Relaxed structures from a DFT study of an O vacancy in a stack of amorphous Al2O3 between TaN(001) electrodes with 4.8 more O per nm²

They can include metastable forms and reference structures, such as a clean host or a free molecule. Learned potentials proposed many of the starting structures, and made any amorphous part.

A periodic cell (Al74N65O122Ta65), relaxed in r2SCAN:
326
Lattice="11.2093 0 0 0 11.2093 0 0.498 0.6534 28.3626" pbc="T T T"
N 3.902 5.347 0.047
Ta 10.265 6.812 0.006
N 0.677 0.155 0.076
Ta 2.872 0.56 0.113
N 9.155 1.944 0.118
N 2.327 2.768 0.089
N 6.647 3.658 0.096
N 10.807 4.514 0.093
N 5.632 7.938 0.112
Ta 7.858 8.296 0.094
Ta 0.991 9.139 0.123
N 3.131 9.631 0.113
Ta 5.284 10.198 0.132
N 7.434 10.557 0.199
Ta 9.69 11.014 0.214
N 4.551 3.135 2.016
N 1.685 5.02 2.048
N 5.962 5.781 2.036
Ta 1.296 7.213 2.047
Ta 4.881 0.947 2.096
N 0.291 2.338 2.115
Ta 10.049 8.769 2.149
Ta 0.34 0.238 2.188
N 7.06 1.593 2.196
Ta 8.187 6.262 2.19
N 3.552 7.436 2.195
Ta 5.822 7.873 2.244
N 2.647 0.631 2.258
Ta 9.286 1.923 2.325
Ta 2.389 2.898 2.29
Ta 6.571 3.787 2.309
N 8.711 4.084 2.269
Ta 10.874 4.365 2.289
Ta 3.828 5.235 2.256
N 10.39 6.586 2.329
N 7.92 8.512 2.284
Ta 2.964 9.524 2.298
N 5.115 9.921 2.315
N 0.859 9.37 2.41
Ta 7.223 10.601 2.374
N 9.427 10.898 2.395
Ta 4.278 3.229 4.245
Ta 11.189 2.311 4.33
Ta 1.855 4.859 4.277
Ta 6.171 5.747 4.295
N 1.323 6.967 4.297
Ta 2.66 0.749 4.366
N 4.779 1.051 4.432
Ta 6.905 1.309 4.445
Ta 3.364 7.609 4.429
Ta 7.697 8.373 4.401
N 9.989 8.825 4.426
N 3.189 9.826 4.424
N 0.61 0.121 4.459
N 8.969 2.04 4.457
N 6.448 3.495 4.472
N 10.792 4.505 4.48
N 3.988 5.445 4.466
N 8.309 6.347 4.479
N 5.553 7.901 4.502
Ta 5.381 10.113 4.453
N 7.62 10.466 4.499
Ta 9.671 11.108 4.539
N 2.117 2.779 4.585
Ta 8.522 4.204 4.567
Ta 1.03 9.147 4.605
Ta 10.453 6.672 4.68
N 4.453 3.204 6.45
N 1.83 5 6.51
N 7.013 1.47 6.556
Ta 9.25 1.744 6.604
N 11.31 2.453 6.59
N 5.988 5.861 6.578
Ta 1.182 7.126 6.61
Ta 10.052 8.678 6.622
Ta 2.941 9.575 6.563
Ta 7.164 10.428 6.59
N 9.38 10.756 6.642
Ta 0.327 0.264 6.695
N 2.569 0.602 6.655
Ta 6.6 3.756 6.657
N 8.826 3.924 6.686
Ta 3.916 5.203 6.675
Ta 8.119 6.037 6.706
N 3.423 7.436 6.654
N 7.844 8.307 6.727
N 4.992 10.21 6.653
Ta 4.788 1.155 6.79
Ta 2.258 2.817 6.81
Ta 10.952 4.566 6.759
Ta 5.608 8.066 6.785
N 0.852 9.338 6.846
N 10.224 6.577 6.896
Ta 6.765 1.484 8.726
N 9.054 1.851 8.727
N 7.321 10.543 8.719
Ta 9.638 11.037 8.739
Ta 4.246 3.163 8.771
Ta 8.474 3.953 8.825
Ta 1.663 4.853 8.781
N 3.997 5.369 8.781
N 1.335 7.042 8.8
N 9.914 8.806 8.817
N 2.953 9.643 8.754
Ta 2.442 0.726 8.931
Ta 11.284 2.378 8.93
N 6.338 3.62 8.878
N 10.668 4.46 8.88
N 8.117 6.189 8.916
Ta 3.573 7.556 8.915
Ta 5.152 9.911 8.868
N 0.459 11.356 8.915
N 4.63 0.93 8.964
Ta 7.642 8.427 9.031
N 2.135 2.807 9.063
Ta 10.411 6.678 9.063
N 5.673 7.749 9.064
Ta 0.852 9.096 9.122
Ta 6.112 5.624 9.406
O 6.546 1.335 10.737
O 3.384 7.418 10.769
O 2.715 0.691 10.899
O 11.136 2.424 10.865
O 4.176 2.946 10.865
O 8.459 3.466 10.888
O 1.754 4.912 10.918
O 7.946 8.781 10.862
O 0.828 9.218 10.932
O 4.931 10.255 10.918
O 9.7 11.184 10.856
Al 4.681 1.027 10.964
O 10.477 6.399 10.954
O 6.133 5.357 11.211
Al 2.851 3.732 11.732
Al 8.852 9.935 11.784
Al 10.637 1.101 11.879
Al 7.796 1.835 11.888
Al 0.621 5.886 11.906
Al 9.641 3.82 12.186
Al 3.269 6.807 12.37
Al 4.239 9.565 12.375
Al 2.459 0.713 12.727
Al 6.735 4.61 12.715
O 1.506 7.225 12.73
Al 0.918 9.115 12.7
O 7.907 11.217 12.673
O 4.387 0.978 12.765
O 9.442 2.118 12.777
O 3.465 5.076 12.837
O 10.126 9.242 12.822
O 2.594 9.959 12.841
O 2.065 2.639 12.923
O 6.631 2.813 12.89
O 0.584 0.314 12.997
O 11.173 4.546 12.965
O 4.512 7.872 13.002
O 8.482 4.887 13.089
O 7.072 7.123 13.316
Al 5.476 1.872 13.836
Al 6.019 8.341 13.932
Al 8.45 6.386 14.005
O 5.156 9.954 13.986
Al 0.82 3.499 14.172
O 5.783 4.907 14.218
Al 7.952 11.07 14.404
Al 4.017 4.553 14.46
O 10.013 7.098 14.488
Al 9.917 8.995 14.568
O 7.875 9.236 14.6
O 0.582 9.263 14.655
O 2.675 0.449 14.809
O 4.302 2.76 14.82
Al 0.389 11.489 14.848
O 6.624 0.961 14.899
O 9.699 11.086 14.996
O 0.768 2.014 15.09
O 2.286 4.114 15.155
Al 3.893 10.404 15.167
Al 2.647 2.195 15.466
O 10.59 4.21 15.607
Al 10.818 5.949 15.577
Al 6.068 6.018 15.559
O 4.022 6.092 15.608
O 7.878 6.168 15.66
O 5.832 7.891 15.713
O 1.286 6.524 15.765
Al 1.493 8.312 15.847
O 3.154 8.893 15.855
Al 7.684 8.855 16.369
O 9.609 9.001 16.484
Al 6.315 0.656 16.63
Al 2.593 5.306 16.597
Al 4.263 7.748 16.685
O 4.712 11.032 16.674
O 0.363 11.083 16.652
O 7.654 10.653 16.766
Al 9.655 3.386 16.932
Al 9.652 11.027 16.925
O 8.066 4.032 17.147
O 2.486 1.952 17.243
O 9.661 1.672 17.296
O 6.064 5.473 17.262
O 10.195 6.274 17.27
O 3.916 4.23 17.429
Al 7.95 5.875 17.512
O 6.216 2.026 17.579
O 0.953 8.394 17.558
O 1.471 4.452 17.749
O 7.566 7.695 17.688
Al 10.419 8.013 17.712
Al 1.476 0.6 17.767
Al 6.417 3.685 17.825
O 3.211 6.798 17.925
O 4.877 8.837 18.09
Al 11.284 5.207 18.395
Al 4.28 10.53 18.38
Al 2.842 3.294 18.511
O 10.204 3.885 18.689
Al 4.574 5.374 18.734
O 2.566 10.852 18.819
O 9.659 10.904 18.793
Al 1.906 7.609 18.915
Al 6.325 8.104 18.898
Al 10.065 1.455 19.047
O 0.625 1.281 19.215
O 8.113 5.52 19.298
O 9.914 8.247 19.307
O 5.793 4.17 19.414
O 0.617 6.471 19.416
O 5.587 6.7 19.567
O 7.282 9.301 19.676
O 5.195 11.212 19.704
O 3.195 4.624 19.772
O 3.237 1.996 19.915
Al 9.027 9.691 20.013
Al 9.056 4.252 20.213
Al 1.967 0.832 20.321
O 9.253 2.322 20.385
O 1.64 8.462 20.438
Al 6.592 5.484 20.532
Al 11.076 7.722 20.614
Al 6.495 10.507 20.776
O 8.202 10.998 21.047
Al 4.537 1.279 21.067
O 10.125 5.335 21.318
O 7.615 4.245 21.37
Al 3.656 4.317 21.421
O 10.022 9.045 21.469
Al 8.74 1.279 21.729
O 4.963 5.498 21.689
O 7.68 6.84 21.821
O 5.975 0.643 21.901
O 5.901 9.148 21.854
O 3.526 11.072 21.88
O 1.406 1.204 21.972
O 4.326 2.814 22.148
O 0.593 6.937 22.098
Al 0.555 5.108 22.295
Al 1.808 8.2 22.368
O 10.171 0.557 22.505
O 2.328 4.919 22.469
Al 9.077 6.124 22.602
O 3.576 8.15 22.581
O 1.106 9.826 22.674
O 11.208 3.479 22.784
Al 4.497 9.747 22.806
Al 10.545 10.049 22.77
Al 4.413 6.6 22.933
Al 6.893 8.021 22.851
O 7.74 2.071 22.953
Al 7.465 3.794 23.042
Al 2.15 11.188 23.064
Al 11.274 1.798 23.154
Al 6.552 0.793 23.576
O 8.823 4.715 23.666
O 5.842 7.026 23.835
Al 4.592 3.081 23.942
O 9.827 7.167 23.862
O 6.041 4.155 23.986
O 7.831 8.833 24.058
O 5.645 10.353 24.078
O 0.48 5.259 24.315
O 3.898 5.669 24.343
O 1.628 7.816 24.339
O 3.231 10.293 24.316
O 1.125 0.816 24.465
O 5.177 1.53 24.46
O 10.043 2.26 24.526
O 2.881 3.176 24.549
Al 10.242 4.017 24.522
O 10.37 9.774 24.505
Al 2.33 4.907 24.568
O 7.839 11.424 24.688
Al 11.36 6.952 24.787
Al 5.559 5.555 25.121
Al 9.255 8.414 25.118
Al 7.036 9.933 25.31
Al 2.535 8.922 25.377
Al 4.546 11.305 25.36
Al 8.926 1.33 25.512
Al 2.077 1.997 25.581
Al 11.335 10.785 25.583
O 9.643 4.536 26.165
O 10.568 7.567 26.228
O 3.299 1.006 26.337
O 4.967 4.174 26.295
O 2.15 5.441 26.285
O 3.842 8.323 26.334
O 1.402 9.884 26.341
O 0.848 2.847 26.422
O 6.527 6.355 26.352
O 8.227 9.126 26.43
O 7.792 2.216 26.471
O 5.779 10.647 26.466
O 10.141 11.667 26.466
Ta 9.354 4.614 27.95
Ta 4.898 3.858 28.112
Ta 2.273 5.623 28.115
N 5.396 1.774 28.175
Ta 6.72 6.512 28.199
N 1.744 7.64 28.195
Ta 3.882 8.146 28.247
Ta 7.431 2.122 28.309
Ta 0.556 2.964 28.313
N 8.774 6.725 28.304
N 10.475 9.575 28.329

A periodic cell (Al74N65O122Ta65), relaxed in r2SCAN:
326
Lattice="11.2093 0 0 0 11.2093 0 0.498 0.6534 28.3626" pbc="T T T"
N 8.275 6.144 0.043
N 5.531 7.934 0.032
N 0.65 0.166 0.093
Ta 2.859 0.556 0.111
N 9.176 1.952 0.134
N 2.343 2.777 0.104
N 6.645 3.67 0.09
N 10.814 4.527 0.078
N 3.876 5.369 0.073
Ta 7.711 8.36 0.099
Ta 0.951 9.152 0.106
N 3.108 9.633 0.07
Ta 5.279 10.14 0.119
N 7.485 10.602 0.102
Ta 9.677 10.961 0.203
N 4.547 3.128 2.031
N 5.94 5.829 2.008
Ta 1.289 7.211 2
Ta 4.883 0.92 2.133
N 0.293 2.345 2.099
N 1.714 5.038 2.089
Ta 0.355 0.222 2.211
N 2.64 0.675 2.236
N 7.051 1.532 2.206
Ta 8.125 6.232 2.239
N 10.36 6.644 2.236
N 3.522 7.487 2.245
Ta 5.802 7.944 2.164
Ta 10.099 8.885 2.164
Ta 7.228 10.474 2.23
Ta 9.301 1.923 2.308
Ta 2.393 2.917 2.299
Ta 6.545 3.803 2.282
N 8.71 4.08 2.264
Ta 10.892 4.382 2.288
Ta 3.857 5.262 2.271
Ta 3.028 9.616 2.254
N 7.994 8.412 2.361
N 0.948 9.363 2.422
N 5.116 9.954 2.436
N 9.397 10.957 2.403
Ta 2.686 0.756 4.316
Ta 11.199 2.312 4.312
Ta 4.27 3.243 4.257
Ta 1.851 4.869 4.334
Ta 6.195 5.764 4.264
N 1.377 7.002 4.261
N 6.443 3.516 4.432
N 10.777 4.521 4.417
N 5.582 7.885 4.41
N 9.994 8.864 4.431
N 3.182 9.848 4.427
N 7.57 10.493 4.384
N 0.623 0.133 4.484
N 4.795 1.058 4.462
Ta 6.93 1.327 4.46
N 8.985 2.049 4.461
N 3.994 5.466 4.467
N 8.347 6.373 4.463
Ta 3.411 7.632 4.518
Ta 7.687 8.403 4.495
Ta 9.673 11.104 4.539
N 2.116 2.772 4.592
Ta 8.54 4.218 4.578
Ta 10.493 6.724 4.628
Ta 1.059 9.159 4.618
Ta 5.351 10.096 4.623
N 4.479 3.185 6.47
N 7.042 1.548 6.573
Ta 9.28 1.756 6.63
N 11.317 2.489 6.573
Ta 6.64 3.784 6.579
Ta 10.858 4.636 6.587
N 1.755 5.029 6.569
N 6.002 5.858 6.569
Ta 1.195 7.142 6.587
Ta 10.106 8.739 6.615
Ta 2.977 9.584 6.579
Ta 7.189 10.52 6.558
N 9.382 10.781 6.646
Ta 0.349 0.278 6.705
N 2.607 0.618 6.668
N 8.816 3.932 6.708
Ta 3.892 5.179 6.656
Ta 8.148 6.08 6.651
N 3.441 7.414 6.704
Ta 5.623 8.029 6.667
N 7.851 8.352 6.714
Ta 4.831 1.143 6.83
Ta 2.263 2.846 6.799
N 5.028 10.173 6.843
N 10.239 6.654 6.865
N 0.899 9.362 6.852
Ta 6.806 1.455 8.75
N 9.091 1.894 8.746
N 10.818 4.514 8.748
N 7.328 10.553 8.729
Ta 4.323 3.178 8.78
N 6.453 3.623 8.812
Ta 1.769 4.769 8.796
N 4.035 5.351 8.781
N 1.335 7.026 8.767
N 9.939 8.817 8.808
N 3.006 9.635 8.784
Ta 9.669 11.044 8.751
Ta 11.32 2.382 8.925
Ta 8.574 4.062 8.868
N 8.146 6.241 8.872
Ta 3.55 7.536 8.915
N 0.493 11.359 8.923
Ta 2.474 0.707 8.957
N 4.674 0.938 9.012
N 2.21 2.747 9.047
N 5.667 7.779 8.958
Ta 7.677 8.442 9.012
Ta 5.205 9.95 8.97
Ta 10.447 6.719 9.069
Ta 0.884 9.114 9.137
Ta 6.141 5.614 9.394
O 8.76 3.922 10.746
O 3.393 7.302 10.736
O 6.603 1.332 10.773
O 11.228 2.336 10.822
O 7.965 8.764 10.838
O 2.754 0.685 10.908
O 4.218 2.964 10.871
O 1.782 4.86 10.901
O 10.552 6.428 10.923
O 0.854 9.208 10.936
O 4.973 10.251 10.939
O 9.679 11.141 10.87
Al 4.686 1.09 10.992
O 6.151 5.324 11.185
Al 2.876 3.711 11.782
Al 8.881 9.872 11.826
Al 10.64 1.078 11.86
Al 0.656 5.851 11.913
Al 7.701 1.576 12.12
Al 9.606 3.875 12.259
Al 3.286 6.803 12.392
Al 4.27 9.621 12.437
O 9.356 2.123 12.615
O 1.529 7.21 12.711
Al 0.934 9.106 12.725
Al 2.448 0.723 12.762
O 4.427 0.963 12.773
Al 6.704 4.659 12.766
O 10.164 9.19 12.821
O 2.6 9.96 12.809
O 7.905 11.099 12.78
O 2.108 2.601 12.924
O 6.623 2.818 12.878
O 11.18 4.508 12.942
O 3.458 5.074 12.861
O 4.535 7.893 12.937
O 0.569 0.305 12.995
O 8.447 4.851 13.172
O 7.063 7.064 13.214
Al 5.45 1.912 13.872
Al 6.04 8.29 13.912
Al 8.441 6.406 14.009
O 5.182 9.937 14.005
O 5.738 4.882 14.243
Al 0.741 3.562 14.317
Al 3.968 4.549 14.523
O 10.024 7.075 14.467
Al 9.946 8.964 14.586
O 7.896 9.129 14.567
Al 7.929 10.98 14.562
O 0.603 9.258 14.661
O 2.669 0.421 14.774
O 4.263 2.749 14.841
O 6.642 1.012 14.861
Al 0.42 11.459 14.885
O 9.729 11.049 14.976
O 0.764 1.997 15.079
O 2.26 4.113 15.187
Al 3.899 10.389 15.198
Al 2.615 2.154 15.488
O 10.644 4.217 15.577
Al 6.04 5.982 15.598
O 3.998 6.09 15.61
O 7.817 6.183 15.615
Al 10.777 5.973 15.683
O 5.819 7.848 15.664
O 1.258 6.513 15.796
O 3.151 8.858 15.797
Al 1.478 8.309 15.899
Al 7.693 8.807 16.346
O 9.602 9.017 16.487
Al 6.33 0.706 16.599
O 7.656 10.665 16.582
O 4.792 11.028 16.62
Al 2.539 5.318 16.658
Al 4.244 7.725 16.652
O 0.374 11.115 16.693
Al 9.726 11.02 16.914
Al 9.783 3.451 17.015
O 8.158 4.055 17.121
O 2.536 1.851 17.249
O 9.918 6.33 17.172
O 9.667 1.695 17.277
O 6.094 5.45 17.282
O 3.948 4.238 17.363
Al 8.091 5.902 17.472
O 6.291 2.05 17.582
O 0.845 8.352 17.555
O 7.581 7.695 17.677
Al 10.332 7.933 17.726
O 1.519 4.3 17.782
Al 1.544 0.486 17.918
Al 6.557 3.703 17.859
O 3.154 6.815 17.884
O 4.962 8.775 17.994
Al 4.3 10.426 18.283
Al 2.954 3.229 18.423
O 2.604 10.423 18.36
O 10.24 3.901 18.739
Al 4.646 5.348 18.678
O 9.59 10.886 18.77
Al 1.841 7.625 18.886
Al 6.344 8.068 18.877
Al 10.006 1.428 19.018
Al 0.596 4.625 19.208
O 0.561 1.284 19.255
O 8.068 5.503 19.277
O 9.875 8.203 19.334
O 5.818 4.137 19.416
O 0.614 6.384 19.381
O 5.583 6.687 19.564
O 3.275 4.663 19.715
O 7.253 9.307 19.659
O 5.104 11.161 19.668
O 3.089 2.018 19.882
Al 9.008 9.659 20.023
Al 9.031 4.264 20.164
O 9.209 2.3 20.37
O 1.563 8.401 20.45
Al 1.419 2.206 20.547
Al 6.593 5.481 20.52
Al 11.032 7.609 20.607
Al 6.45 10.511 20.752
Al 4.37 1.168 20.998
O 8.181 10.965 21.08
O 10.07 5.359 21.268
Al 3.676 4.349 21.377
O 7.617 4.253 21.374
O 9.995 9.012 21.491
Al 8.71 1.271 21.718
O 4.969 5.51 21.705
O 5.925 0.668 21.837
O 7.672 6.848 21.812
O 5.869 9.151 21.854
Al 0.592 4.964 22.005
O 3.535 11.065 21.979
O 1.383 1.467 22.148
O 4.253 2.793 22.071
O 0.582 6.848 22.117
Al 1.753 8.208 22.318
O 10.152 0.602 22.546
O 2.342 4.896 22.498
Al 9.062 6.115 22.593
O 3.528 8.155 22.587
O 1.075 9.867 22.657
Al 10.518 10.07 22.745
Al 6.874 8.025 22.829
Al 4.456 9.741 22.809
O 7.717 2.066 22.949
O 11.113 3.564 22.907
Al 4.38 6.618 22.927
Al 7.44 3.792 23.034
Al 2.104 11.246 22.99
Al 11.191 1.862 23.288
Al 6.507 0.785 23.518
O 8.761 4.743 23.698
Al 4.544 3.037 23.832
O 5.827 7.026 23.824
O 9.79 7.156 23.879
O 5.984 4.126 23.959
O 7.802 8.836 24.052
O 5.615 10.345 24.075
O 1.583 7.849 24.329
O 5.14 1.52 24.427
O 3.869 5.707 24.356
O 3.181 10.324 24.356
O 1.072 0.819 24.52
O 2.88 3.172 24.543
Al 10.215 4.096 24.547
Al 2.301 4.905 24.504
O 0.481 5.244 24.535
O 10.337 9.775 24.493
O 9.995 2.319 24.625
Al 11.342 6.947 24.741
O 7.793 11.437 24.68
Al 5.54 5.556 25.064
Al 9.226 8.418 25.101
Al 7.003 9.937 25.284
Al 4.513 11.301 25.335
Al 2.497 8.946 25.352
Al 8.879 1.321 25.52
Al 2.078 1.993 25.565
Al 11.308 10.784 25.559
O 9.558 4.574 26.221
O 10.575 7.565 26.235
O 4.995 4.204 26.321
O 2.258 5.361 26.306
O 6.518 6.348 26.324
O 3.807 8.333 26.315
O 3.3 1.032 26.363
O 0.865 2.839 26.446
O 8.182 9.114 26.425
O 1.355 9.884 26.359
O 7.755 2.23 26.478
O 5.758 10.668 26.462
O 10.106 11.639 26.474
Ta 9.306 4.659 27.995
Ta 4.922 3.906 28.108
Ta 2.252 5.536 28.092
N 1.782 7.633 28.117
N 5.391 1.774 28.244
Ta 6.688 6.52 28.151
Ta 3.856 8.161 28.216
Ta 7.424 2.129 28.298
Ta 0.569 2.989 28.302
Ta 10.907 7.473 28.305
N 10.403 9.486 28.357

A periodic cell (Al74N65O122Ta65, net moment 1 μB), relaxed in r2SCAN:
326
Lattice="11.2093 0 0 0 11.2093 0 0.498 0.6534 28.3626" pbc="T T T"
N 3.867 5.353 0.044
N 8.281 6.169 0.042
N 5.551 7.919 0.031
N 3.126 9.609 0.025
N 0.664 0.16 0.059
Ta 2.872 0.52 0.109
N 9.189 1.93 0.136
N 2.335 2.781 0.07
N 6.631 3.656 0.083
N 10.839 4.532 0.086
Ta 7.733 8.347 0.102
Ta 0.964 9.14 0.092
Ta 5.302 10.125 0.116
N 7.498 10.605 0.074
Ta 9.688 10.954 0.178
N 4.537 3.113 2.02
N 1.727 5.041 2.044
N 5.94 5.819 1.999
Ta 1.304 7.199 1.985
Ta 4.89 0.918 2.123
N 0.3 2.316 2.105
Ta 10.1 8.883 2.139
Ta 0.365 0.192 2.181
N 2.642 0.685 2.232
N 7.057 1.538 2.16
N 8.717 4.075 2.224
Ta 8.127 6.234 2.239
N 10.369 6.638 2.238
N 3.529 7.49 2.242
Ta 5.808 7.934 2.168
Ta 3.045 9.645 2.215
Ta 7.234 10.485 2.21
Ta 9.308 1.915 2.303
Ta 2.38 2.924 2.282
Ta 6.533 3.792 2.281
Ta 10.926 4.377 2.286
Ta 3.856 5.255 2.252
N 7.995 8.418 2.356
N 0.962 9.344 2.413
N 5.127 9.95 2.432
N 9.404 10.954 2.385
Ta 4.271 3.247 4.239
Ta 2.694 0.742 4.31
Ta 11.201 2.312 4.31
Ta 1.844 4.865 4.304
Ta 6.192 5.762 4.257
N 1.379 7.002 4.253
Ta 6.926 1.325 4.442
N 8.982 2.05 4.45
N 6.438 3.51 4.429
N 10.774 4.527 4.418
N 5.587 7.882 4.409
N 9.999 8.869 4.414
N 3.187 9.838 4.408
N 7.573 10.495 4.369
N 0.622 0.134 4.464
N 4.795 1.058 4.453
N 3.991 5.464 4.453
N 8.345 6.375 4.462
Ta 3.41 7.632 4.522
Ta 7.696 8.409 4.49
Ta 9.671 11.109 4.534
N 2.124 2.764 4.58
Ta 8.533 4.217 4.56
Ta 10.494 6.73 4.622
Ta 1.064 9.16 4.61
Ta 5.355 10.092 4.613
N 4.475 3.195 6.458
N 1.773 5.032 6.537
Ta 7.189 10.52 6.547
N 7.033 1.546 6.559
Ta 9.276 1.761 6.614
N 11.317 2.494 6.563
Ta 6.638 3.785 6.576
Ta 10.883 4.636 6.593
N 5.998 5.864 6.558
Ta 8.14 6.078 6.647
Ta 1.19 7.14 6.586
Ta 10.105 8.736 6.603
Ta 2.98 9.589 6.574
N 9.384 10.783 6.641
Ta 0.348 0.285 6.696
N 2.603 0.622 6.66
N 8.825 3.939 6.681
Ta 3.894 5.188 6.655
N 3.437 7.417 6.7
Ta 5.618 8.039 6.663
N 7.85 8.354 6.709
Ta 4.823 1.155 6.832
Ta 2.264 2.85 6.788
N 0.897 9.366 6.845
N 5.027 10.188 6.835
N 10.234 6.649 6.853
Ta 6.796 1.466 8.745
N 9.084 1.898 8.733
N 10.803 4.516 8.746
N 7.322 10.563 8.721
Ta 9.662 11.052 8.742
Ta 4.32 3.18 8.775
N 6.444 3.629 8.813
Ta 8.567 4.066 8.846
Ta 1.762 4.785 8.777
N 4.038 5.357 8.773
N 1.331 7.034 8.762
N 9.933 8.825 8.8
N 3 9.648 8.781
Ta 2.464 0.719 8.949
Ta 11.311 2.385 8.914
N 8.141 6.249 8.867
Ta 3.551 7.549 8.904
N 0.484 11.362 8.917
N 4.662 0.947 9.014
N 2.201 2.762 9.035
N 5.668 7.786 8.951
Ta 7.674 8.451 9.003
Ta 5.196 9.961 8.964
Ta 10.434 6.724 9.052
Ta 0.877 9.121 9.127
Ta 6.139 5.619 9.389
O 8.733 3.919 10.739
O 3.391 7.319 10.731
O 6.59 1.342 10.773
O 11.22 2.348 10.814
O 7.962 8.78 10.832
O 2.736 0.708 10.91
O 4.205 2.975 10.872
O 1.773 4.882 10.891
O 10.536 6.44 10.913
O 0.845 9.224 10.93
O 4.957 10.27 10.944
O 9.669 11.159 10.868
Al 4.672 1.097 10.993
O 6.144 5.335 11.185
Al 2.862 3.733 11.766
Al 8.872 9.889 11.82
Al 10.628 1.098 11.856
Al 0.643 5.87 11.897
Al 7.696 1.593 12.11
Al 9.592 3.898 12.242
Al 3.274 6.819 12.381
Al 4.249 9.637 12.437
O 9.348 2.144 12.616
O 1.515 7.228 12.707
Al 0.919 9.124 12.715
Al 2.429 0.748 12.757
O 4.399 0.988 12.783
Al 6.693 4.655 12.757
O 10.155 9.214 12.825
O 2.583 9.987 12.821
O 7.901 11.118 12.784
O 2.075 2.643 12.927
O 6.611 2.822 12.888
O 11.167 4.531 12.933
O 3.446 5.09 12.858
O 0.559 0.343 13.006
O 4.509 7.912 12.952
O 8.432 4.875 13.164
O 7.055 7.108 13.225
Al 5.436 1.921 13.883
Al 6.016 8.312 13.923
Al 8.424 6.426 14.009
O 5.165 9.959 14.011
O 5.729 4.901 14.237
Al 0.766 3.557 14.268
Al 3.959 4.561 14.512
O 10.007 7.099 14.473
Al 9.932 8.991 14.591
O 7.895 9.158 14.592
Al 7.928 11.004 14.565
O 0.592 9.296 14.664
O 2.648 0.445 14.81
O 6.629 1.021 14.877
O 4.253 2.763 14.865
Al 0.431 11.481 14.906
O 9.726 11.07 14.994
O 0.765 2.024 15.103
O 2.254 4.134 15.189
Al 3.887 10.415 15.205
Al 2.603 2.179 15.542
O 10.628 4.23 15.567
Al 6.031 5.995 15.601
O 3.989 6.098 15.617
O 7.809 6.19 15.622
Al 10.766 5.984 15.667
O 5.804 7.859 15.673
O 1.244 6.542 15.793
O 3.145 8.882 15.802
Al 1.472 8.334 15.877
Al 7.708 8.833 16.369
O 9.602 9.027 16.503
Al 6.323 0.718 16.616
Al 2.534 5.347 16.64
O 7.657 10.687 16.612
O 4.773 11.054 16.638
Al 4.239 7.75 16.654
O 0.361 11.161 16.731
Al 9.715 11.046 16.926
Al 9.758 3.464 16.986
O 8.138 4.07 17.134
O 9.923 6.332 17.183
O 9.648 1.722 17.277
O 2.496 1.901 17.317
O 6.071 5.457 17.288
O 3.896 4.26 17.409
Al 8.077 5.912 17.482
O 0.854 8.418 17.533
O 6.284 2.062 17.602
O 7.561 7.7 17.687
Al 10.355 7.941 17.731
O 1.47 4.378 17.759
Al 6.528 3.718 17.871
O 3.15 6.85 17.89
Al 1.505 0.537 17.98
O 4.935 8.805 18.011
Al 4.274 10.46 18.302
O 2.575 10.472 18.41
Al 2.866 3.29 18.491
Al 4.612 5.376 18.695
O 10.215 3.899 18.755
O 9.581 10.935 18.785
Al 1.863 7.725 18.861
Al 6.324 8.094 18.882
Al 9.972 1.478 19.022
Al 0.478 4.817 19.076
O 0.52 1.377 19.331
O 8.066 5.491 19.299
O 0.55 6.532 19.315
O 9.858 8.272 19.318
O 5.78 4.155 19.428
O 5.576 6.706 19.578
O 7.229 9.359 19.632
O 5.06 11.194 19.701
O 3.22 4.712 19.751
O 2.984 2.12 20.013
Al 8.986 9.707 20.016
Al 9.003 4.228 20.198
O 9.135 2.3 20.371
Al 6.579 5.483 20.526
O 1.604 8.447 20.453
Al 11.052 7.747 20.588
Al 1.325 2.154 20.756
Al 6.432 10.531 20.764
Al 4.331 1.151 21.073
O 8.167 10.961 21.106
O 10.071 5.247 21.344
O 7.588 4.249 21.393
Al 3.691 4.316 21.382
O 10.014 9.054 21.477
Al 8.718 1.256 21.738
O 4.989 5.473 21.708
O 7.693 6.834 21.813
O 5.936 0.693 21.85
O 5.911 9.128 21.856
O 11.524 3.181 22.028
O 0.56 6.864 22.049
O 3.605 10.966 22.037
O 4.247 2.779 22.132
Al 0.564 5.003 22.11
O 1.483 1.144 22.165
Al 1.793 8.136 22.313
O 2.352 4.927 22.495
O 10.168 0.571 22.556
Al 9.058 6.074 22.599
O 3.56 8.091 22.59
Al 6.903 8.003 22.842
O 1.097 9.734 22.755
Al 4.514 9.658 22.846
Al 10.548 10.04 22.778
Al 4.408 6.563 22.941
O 7.747 2.053 22.988
Al 7.414 3.763 23.038
Al 2.185 11.066 23.084
Al 11.316 1.793 23.184
Al 6.516 0.762 23.533
O 8.755 4.694 23.715
O 5.847 6.998 23.828
Al 4.544 3.014 23.897
O 9.81 7.097 23.875
O 5.991 4.096 23.987
O 7.842 8.8 24.059
O 5.663 10.322 24.08
O 11.56 5.051 24.182
O 1.63 7.664 24.336
O 3.894 5.645 24.364
O 3.229 10.2 24.4
O 1.097 0.765 24.547
O 5.148 1.485 24.451
O 10.123 2.426 24.451
O 2.842 3.139 24.541
Al 2.315 4.872 24.462
O 10.349 9.733 24.514
Al 11.351 6.828 24.738
O 7.847 11.424 24.658
Al 10.043 4.151 24.801
Al 5.553 5.521 25.098
Al 9.261 8.365 25.118
Al 7.06 9.927 25.29
Al 8.96 1.352 25.411
Al 2.507 8.813 25.375
Al 4.53 11.255 25.36
Al 2.053 1.965 25.598
Al 11.332 10.739 25.573
O 2.04 5.41 26.197
O 10.6 7.474 26.212
O 3.305 1.005 26.348
O 4.971 4.174 26.313
O 6.546 6.322 26.322
O 3.842 8.239 26.312
O 1.37 9.802 26.335
O 7.856 2.251 26.416
O 0.829 2.85 26.434
O 9.516 4.645 26.366
O 8.222 9.09 26.424
O 10.15 11.694 26.41
O 5.801 10.642 26.456
Ta 2.211 5.532 28.029
Ta 4.908 3.905 28.122
N 1.796 7.626 28.105
N 5.411 1.76 28.224
Ta 7.45 2.12 28.238
Ta 9.278 4.691 28.196
Ta 6.696 6.515 28.151
Ta 3.868 8.142 28.227
Ta 0.577 2.998 28.315
Ta 10.922 7.469 28.327
N 10.418 9.489 28.308
